Relaxed structures from a DFT study of an O vacancy near the interface of SiO2 on the polar faces of 4H-SiC

They can include metastable forms and reference structures, such as a clean host or a free molecule. Learned potentials proposed many of the starting structures, and made any amorphous part.

A periodic cell (C182H16O125Si240, charge +1, net moment 1 μB), relaxed in HSE06:
563
Lattice="10.6704 11.089 0 -11.524 11.089 0 -0.8096 0.6209 25.9901" pbc="T T T"
C 4.064 4.634 0.527
C 3.63 15.725 0.509
C -7.932 7.626 0.632
C 1.891 2.381 0.746
C -1.099 3.068 0.74
C -4.947 6.864 0.715
C 6.149 6.864 0.714
C 3.165 7.628 0.658
C -2.829 9.037 0.714
C 8.267 9.033 0.709
C -3.563 12.137 0.745
C -6.589 12.723 0.658
C 4.504 12.72 0.655
C 0.539 16.392 0.731
C -1.921 6.061 0.839
C 0.177 8.3 0.813
C -5.795 9.819 0.791
C 5.299 9.817 0.792
C -8.783 10.563 0.763
C 2.314 10.56 0.768
C -0.678 11.208 0.779
C 10.419 11.21 0.764
C 7.52 12.125 0.762
C 1.458 13.472 0.769
C -1.513 14.144 0.802
C -4.491 14.981 0.791
C 6.596 14.977 0.79
C -2.342 17.161 0.813
C -0.247 19.383 0.81
C 1.029 5.343 0.889
Si 2.784 5.864 1.219
Si -7.893 13.986 1.247
Si 3.196 13.987 1.243
Si 2.319 16.943 1.179
Si 0.611 3.592 1.325
Si -6.23 8.091 1.345
Si -4.071 10.335 1.289
Si 7.025 10.317 1.294
Si -5.782 16.219 1.313
Si 5.298 16.219 1.308
Si -2.376 4.309 1.407
Si -0.214 6.599 1.44
Si -3.259 7.337 1.362
Si 4.877 8.089 1.352
Si 1.891 8.826 1.366
Si -1.12 9.512 1.394
Si -7.066 11.045 1.372
Si 4.029 11.044 1.374
Si -10.065 11.752 1.385
Si 1.029 11.755 1.393
Si -4.928 13.268 1.365
Si 6.155 13.261 1.374
Si 0.178 14.671 1.397
Si -2.787 15.413 1.402
Si -0.656 17.677 1.445
Si -3.673 18.411 1.359
Si 1.465 19.91 1.35
Si -1.547 20.59 1.382
Si -1.895 12.461 1.513
Si 9.201 12.452 1.501
C 2.322 16.934 3.128
C 0.616 3.62 3.229
C 2.771 5.853 3.16
C -3.223 7.321 3.236
C -6.223 8.075 3.223
C 4.88 8.078 3.23
C 1.903 8.81 3.245
C -4.066 10.316 3.2
C 7.032 10.315 3.202
C -7.065 11.039 3.246
C 4.032 11.038 3.248
C -4.932 13.244 3.246
C 6.162 13.243 3.249
C -7.905 13.99 3.166
C 3.192 13.989 3.167
C -5.793 16.204 3.207
C 5.297 16.203 3.201
C -3.65 18.412 3.239
C 1.477 19.898 3.235
C -2.364 4.357 3.264
C -0.228 6.583 3.294
C -1.101 9.528 3.268
C -10.057 11.762 3.258
C 1.04 11.76 3.268
C -1.924 12.481 3.343
C 9.175 12.488 3.327
C 0.191 14.7 3.271
C -2.788 15.45 3.271
C -0.65 17.664 3.295
C -1.526 20.616 3.26
Si 2.341 4.131 3.82
Si 4.462 6.348 3.847
Si -4.511 8.577 3.842
Si 6.593 8.575 3.847
Si 1.912 15.218 3.827
Si 4.016 17.434 3.83
Si 0.212 1.905 3.911
Si -0.651 4.85 3.886
Si -3.665 5.598 3.859
Si 1.499 7.078 3.863
Si -1.52 7.814 3.897
Si -7.494 9.311 3.871
Si 3.606 9.311 3.877
Si 0.616 10.032 3.891
Si -2.375 10.757 3.909
Si 8.725 10.755 3.901
Si -5.356 11.522 3.87
Si 5.739 11.519 3.872
Si -8.34 12.271 3.861
Si 2.755 12.271 3.865
Si -0.218 12.988 3.93
Si -3.227 13.727 3.899
Si 7.866 13.724 3.897
Si -6.215 14.48 3.852
Si 4.877 14.479 3.853
Si -1.079 15.936 3.899
Si -4.084 16.687 3.863
Si 1.068 18.164 3.855
Si -1.944 18.897 3.892
Si 0.19 21.119 3.882
C 2.34 4.127 5.729
C -3.657 5.598 5.744
C 4.457 6.348 5.74
C -4.509 8.568 5.736
C 6.59 8.569 5.74
C -6.213 14.473 5.747
C 4.883 14.473 5.747
C 1.916 15.217 5.735
C 4.025 17.435 5.729
C 1.066 18.166 5.747
C 0.2 1.905 5.784
C -0.654 4.852 5.762
C 1.492 7.077 5.751
C -1.515 7.811 5.773
C -7.492 9.307 5.761
C 3.606 9.307 5.766
C 0.619 10.033 5.78
C -2.376 10.758 5.784
C 8.724 10.761 5.777
C -5.356 11.509 5.757
C 5.741 11.508 5.758
C -8.341 12.265 5.758
C 2.756 12.265 5.763
C -0.227 12.989 5.799
C -3.229 13.724 5.775
C 7.868 13.724 5.77
C -1.082 15.941 5.773
C -4.082 16.688 5.75
C -1.94 18.901 5.771
C 0.193 21.123 5.772
Si 0.64 3.632 6.38
Si -2.37 4.364 6.372
Si 2.763 5.846 6.384
Si -0.217 6.581 6.372
Si -3.235 7.33 6.365
Si -6.215 8.07 6.373
Si 4.886 8.072 6.379
Si 1.906 8.802 6.395
Si -1.089 9.535 6.404
Si -4.084 10.28 6.4
Si 7.015 10.281 6.399
Si -7.062 11.029 6.393
Si 4.035 11.029 6.396
Si -10.043 11.762 6.401
Si 1.054 11.761 6.409
Si -1.947 12.487 6.39
Si 9.153 12.489 6.384
Si -4.94 13.229 6.381
Si 6.156 13.229 6.381
Si -7.913 13.984 6.387
Si 3.184 13.984 6.391
Si 0.213 14.721 6.384
Si -2.796 15.453 6.377
Si -5.793 16.202 6.368
Si 5.3 16.203 6.363
Si 2.334 16.935 6.385
Si -0.643 17.671 6.372
Si -3.659 18.42 6.366
Si 1.479 19.89 6.39
Si -1.514 20.624 6.399
C -2.366 4.361 8.246
C -0.212 6.584 8.244
C -3.237 7.336 8.236
C -5.797 16.203 8.245
C 5.299 16.204 8.242
C -0.638 17.674 8.245
C -3.662 18.425 8.237
C 0.645 3.632 8.254
C 2.759 5.844 8.278
C -6.211 8.067 8.264
C 4.887 8.068 8.268
C -9.191 8.8 8.277
C 1.907 8.8 8.281
C -1.086 9.538 8.284
C -4.084 10.282 8.287
C 7.015 10.284 8.286
C -7.063 11.024 8.285
C 4.034 11.024 8.288
C -10.046 11.763 8.287
C 1.052 11.762 8.294
C -1.947 12.482 8.258
C 9.151 12.484 8.252
C -4.944 13.218 8.26
C 6.154 13.218 8.258
C -7.911 13.978 8.282
C 3.186 13.977 8.286
C 0.219 14.72 8.258
C -2.792 15.449 8.251
C 2.332 16.933 8.279
C -1.513 20.628 8.279
Si -1.056 3.108 8.847
Si -1.935 6.118 8.823
Si -4.531 14.949 8.837
Si 6.565 14.95 8.834
Si -2.36 17.207 8.825
Si 1.053 5.349 8.91
Si -4.934 6.834 8.889
Si -7.909 7.568 8.916
Si 3.189 7.568 8.918
Si 0.198 8.303 8.902
Si -2.801 9.049 8.904
Si -5.79 9.787 8.922
Si 5.309 9.788 8.924
Si -8.766 10.526 8.914
Si 2.332 10.525 8.918
Si -11.761 11.269 8.906
Si -0.664 11.269 8.911
Si -3.65 12.009 8.917
Si 7.448 12.01 8.915
Si -6.642 12.744 8.94
Si 4.456 12.744 8.942
Si -9.614 13.493 8.922
Si 1.483 13.493 8.927
Si -1.483 14.197 8.851
Si -7.49 15.699 8.918
Si 3.607 15.7 8.918
Si 0.626 16.438 8.912
Si -5.359 17.923 8.89
Si -0.229 19.393 8.9
Si -3.227 20.138 8.903
C -1.044 3.094 10.704
C -1.935 6.122 10.669
C -1.47 14.183 10.708
C -4.54 14.937 10.684
C 6.557 14.938 10.681
C -2.361 17.211 10.67
C 1.052 5.343 10.816
C -4.932 6.831 10.782
C -7.904 7.569 10.818
C 3.194 7.568 10.82
C 0.194 8.296 10.789
C -2.802 9.046 10.795
C -5.788 9.785 10.823
C 5.309 9.786 10.825
C -8.77 10.526 10.799
C 2.328 10.525 10.803
C -11.765 11.276 10.794
C -0.668 11.275 10.799
C -3.645 12.013 10.824
C 7.452 12.014 10.822
C -9.616 13.5 10.825
C 1.482 13.5 10.83
C -7.485 15.699 10.821
C 3.612 15.699 10.822
C 0.626 16.432 10.818
C -5.358 17.92 10.783
C -0.233 19.385 10.787
C -3.228 20.136 10.794
C -6.644 12.741 10.865
C 4.453 12.741 10.867
Si -2.365 4.355 11.088
Si -2.791 15.444 11.09
Si -5.326 5.094 11.386
Si -0.258 6.562 11.394
Si -3.215 7.3 11.385
Si -9.2 8.8 11.415
Si 1.897 8.8 11.417
Si -1.084 9.543 11.394
Si -4.077 10.281 11.438
Si 7.021 10.282 11.438
Si -10.052 11.766 11.404
Si 1.045 11.766 11.409
Si -4.918 13.254 11.449
Si 6.179 13.255 11.448
Si -5.752 16.183 11.386
Si -0.684 17.651 11.394
Si -3.641 18.389 11.385
Si -1.51 20.633 11.391
Si -1.51 1.427 11.45
Si 0.604 3.623 11.454
Si 2.765 5.844 11.452
Si -6.196 8.061 11.462
Si 4.901 8.061 11.463
Si -7.076 10.999 11.478
Si 4.021 11 11.48
Si -1.937 12.516 11.454
Si -7.923 13.992 11.498
Si 3.174 13.991 11.501
Si 0.177 14.711 11.457
Si 2.338 16.933 11.452
C -2.358 4.337 12.81
C -2.784 15.426 12.812
C -5.279 5.08 13.264
C -0.285 6.53 13.292
C -3.196 7.267 13.278
C -9.219 8.796 13.287
C 1.878 8.795 13.29
C -1.082 9.557 13.261
C -4.077 10.279 13.325
C 7.02 10.28 13.324
C -10.048 11.767 13.259
C 1.048 11.766 13.265
C -5.706 16.17 13.264
C -0.712 17.62 13.292
C -3.623 18.357 13.278
C -1.508 20.647 13.258
C -1.515 1.452 13.424
C 0.563 3.625 13.405
C 2.784 5.858 13.355
C -6.178 8.054 13.402
C 4.919 8.055 13.403
C -7.078 10.98 13.399
C 4.018 10.98 13.402
C -1.942 12.541 13.428
C -4.903 13.266 13.378
C 6.194 13.267 13.379
C 0.137 14.714 13.408
C 2.358 16.947 13.355
C -7.942 14.011 13.458
C 3.155 14.009 13.461
Si -0.904 4.792 13.839
Si -3.459 5.435 13.786
Si -1.501 7.812 13.841
Si -1.331 15.882 13.841
Si -3.886 16.525 13.787
Si -1.928 18.902 13.839
Si -2.741 2.88 13.868
Si -6.542 6.297 13.918
Si 4.555 6.297 13.917
Si 1.42 7.07 13.89
Si -10.479 10.045 13.877
Si 0.617 10.044 13.88
Si -2.368 10.774 13.926
Si 8.729 10.774 13.925
Si -3.169 13.97 13.87
Si 0.994 18.16 13.89
Si 0.223 1.872 13.987
Si 2.245 4.196 14.038
Si -4.433 8.525 13.956
Si 6.665 8.526 13.956
Si -7.542 9.214 14.029
Si 3.555 9.214 14.03
Si -5.355 11.518 13.961
Si 5.742 11.518 13.961
Si -8.364 12.236 13.956
Si 2.732 12.235 13.964
Si -0.204 12.961 13.992
Si -6.175 14.503 13.955
Si 4.922 14.503 13.957
Si 1.819 15.285 14.038
C -2.377 4.405 15.126
C -2.805 15.496 15.128
H 1.258 7.141 15.338
H 0.834 18.233 15.337
O -6.302 6.161 15.547
O 4.792 6.158 15.546
O -1.557 7.941 15.471
O -10.427 10.212 15.521
O 0.668 10.207 15.525
O -1.982 19.031 15.468
O 0.423 1.655 15.647
O -4.103 8.559 15.587
O 6.994 8.56 15.585
O -7.772 8.935 15.646
O 3.323 8.938 15.648
O -2.361 10.51 15.557
O 8.736 10.51 15.555
O -5.46 11.53 15.578
O 5.632 11.531 15.578
O -8.574 12.118 15.586
O 2.52 12.112 15.594
O -6.012 14.715 15.585
O 5.086 14.718 15.588
O 1.988 4.481 15.656
O -0.004 12.74 15.653
O 1.568 15.569 15.655
Si -2.608 9 16.119
Si -3.034 20.088 16.119
H -2.394 4.446 16.211
Si -9.997 11.631 16.209
Si 1.095 11.625 16.216
H -2.822 15.538 16.212
Si -6.34 15.999 16.512
Si 4.757 16.002 16.514
H -0.705 1.749 17.074
Si 2.401 5.134 17.087
O 2.442 6.747 17.083
Si -8.027 8.242 17.104
Si 3.075 8.243 17.105
Si -5.308 11.833 17.14
Si 5.788 11.836 17.14
H -1.128 12.847 17.094
Si 1.971 16.221 17.089
O 2.01 17.835 17.083
O -4.077 12.855 17.33
O 7.019 12.863 17.317
O -7.646 15.655 17.398
O 3.452 15.662 17.403
O -5.257 16.361 17.649
O -4.83 5.271 17.654
O -2.344 8.938 17.689
O -6.641 12.547 17.738
O 4.459 12.55 17.744
O -2.771 20.025 17.686
O -6.574 8.183 17.795
O 4.528 8.188 17.793
O -9.879 11.491 17.811
O 1.204 11.475 17.82
O -1.08 1.545 17.94
O -5.038 10.401 17.86
O 6.064 10.406 17.861
O -1.509 12.627 17.953
O -9.025 9.093 18.054
O 2.074 9.085 18.062
O 1.514 4.599 18.333
O 1.079 15.674 18.323
Si -2.92 13.236 18.388
Si 8.177 13.233 18.375
O -2.385 3.766 18.522
O -2.816 14.856 18.518
Si -5.53 9.066 18.635
Si 5.576 9.068 18.634
O -2.157 6.469 18.708
O -2.58 17.558 18.711
Si -2.717 7.978 18.924
Si -9.625 10.316 18.924
Si 1.475 10.306 18.935
Si -3.136 19.067 18.928
O -4.324 8.068 19.04
O -4.747 19.158 19.038
Si -6.974 13.302 19.134
Si 4.12 13.303 19.14
Si -5.235 5.034 19.244
Si -5.653 16.123 19.242
O -8.537 13.687 19.272
O 2.559 13.689 19.272
O -6.052 14.572 19.412
O 5.046 14.572 19.421
Si -2.418 5.065 19.481
Si -2.838 16.153 19.488
Si 1.888 3.705 19.641
Si 1.455 14.796 19.644
H -6.279 5.936 19.72
O 0.082 9.985 19.688
H -6.703 17.02 19.713
O -0.361 21.108 19.652
O -3.347 12.53 19.783
O 7.744 12.53 19.769
O -6.236 9.552 19.99
O 4.865 9.554 19.987
O -3.89 5.228 20.135
O -8.59 10.658 20.145
O -4.314 16.313 20.131
O 0.522 3.013 20.173
O 2.51 10.651 20.154
O 0.1 14.094 20.183
O -2.054 8.567 20.265
O -6.566 12.249 20.279
O 4.528 12.25 20.287
O -2.475 19.673 20.257
O -1.339 4.85 20.667
Si -7.046 10.763 20.658
Si 4.057 10.761 20.662
O -1.752 15.927 20.656
Si -1.018 9.667 20.819
Si -1.432 20.766 20.808
O 2.433 4.628 20.893
O 2.01 15.738 20.871
Si -0.525 3.581 21.271
O -1.854 10.951 21.322
O 9.245 10.963 21.311
Si -2.848 12.238 21.282
Si 8.241 12.232 21.266
Si -0.941 14.677 21.29
O -1.563 2.447 21.721
O -1.97 13.526 21.736
O 1.06 6.665 21.782
O 0.629 17.775 21.762
O -0.286 8.962 22.104
O -0.661 20.096 22.067
Si 1.654 5.2 22.19
O -6.593 10.684 22.213
O 4.511 10.672 22.218
O -4.171 12.008 22.212
O 6.92 12.02 22.2
Si 1.23 16.324 22.17
O 0.387 4.198 22.492
O -0.009 15.295 22.485
Si 0.229 7.614 22.771
Si -0.227 18.716 22.759
Si -5.481 11.519 23.055
Si 5.618 11.522 23.054
O -1.101 6.687 23.22
O -1.548 17.879 23.222
O 2.117 16.578 23.504
O 2.487 5.451 23.556
O -6.29 12.65 23.85
O 4.797 12.661 23.826
O -2.464 4.38 24.016
O 0.728 19 24.042
O 1.103 7.84 24.109
O -2.701 15.557 24.13
Si -1.975 5.868 24.207
O -7.394 14.787 24.246
O 3.701 14.787 24.248
O -1.383 2.027 24.315
O -6.015 5.999 24.326
O -7.155 8.199 24.284
O -4.385 8.214 24.326
O 3.901 8.169 24.294
O -8.728 10.117 24.342
O 2.309 10.071 24.33
O -4.957 10.612 24.278
O 6.163 10.656 24.294
O -11.1 11.28 24.338
O -1.775 13.13 24.338
O -6.468 17.086 24.32
O -4.871 19.339 24.302
O -2.397 10.384 24.361
O -0.014 11.261 24.35
O 2.215 12.645 24.375
O -8.889 12.674 24.378
O -2.817 21.461 24.355
Si -1.936 16.97 24.491
Si -7.847 16.253 24.634
Si 3.252 16.261 24.615
Si -5.788 7.521 24.845
Si 5.299 7.515 24.839
Si 2.414 8.538 24.805
Si -8.66 8.565 24.773
Si 7.303 9.673 24.846
Si -7.434 13.289 24.765
Si 3.658 13.285 24.758
Si -3.791 9.685 24.855
Si -9.598 11.328 24.912
Si 1.486 11.314 24.917
Si -1.475 11.642 24.91
Si 9.626 11.623 24.895
Si -2.374 3.055 25.062
Si -2.733 14.218 25.071
O -0.53 16.757 25.311
O -2.508 6.718 25.39
O -4.078 13.229 25.36
O 6.965 13.199 25.361
O -2.97 17.863 25.371
H 1.035 2.978 25.64
H -0.644 8.89 25.709
H 4.465 10.445 25.689
H -6.635 10.452 25.689
H 0.564 14.102 25.665
H -5.272 15.592 25.687
H 5.797 15.572 25.687
H -1.076 19.953 25.706
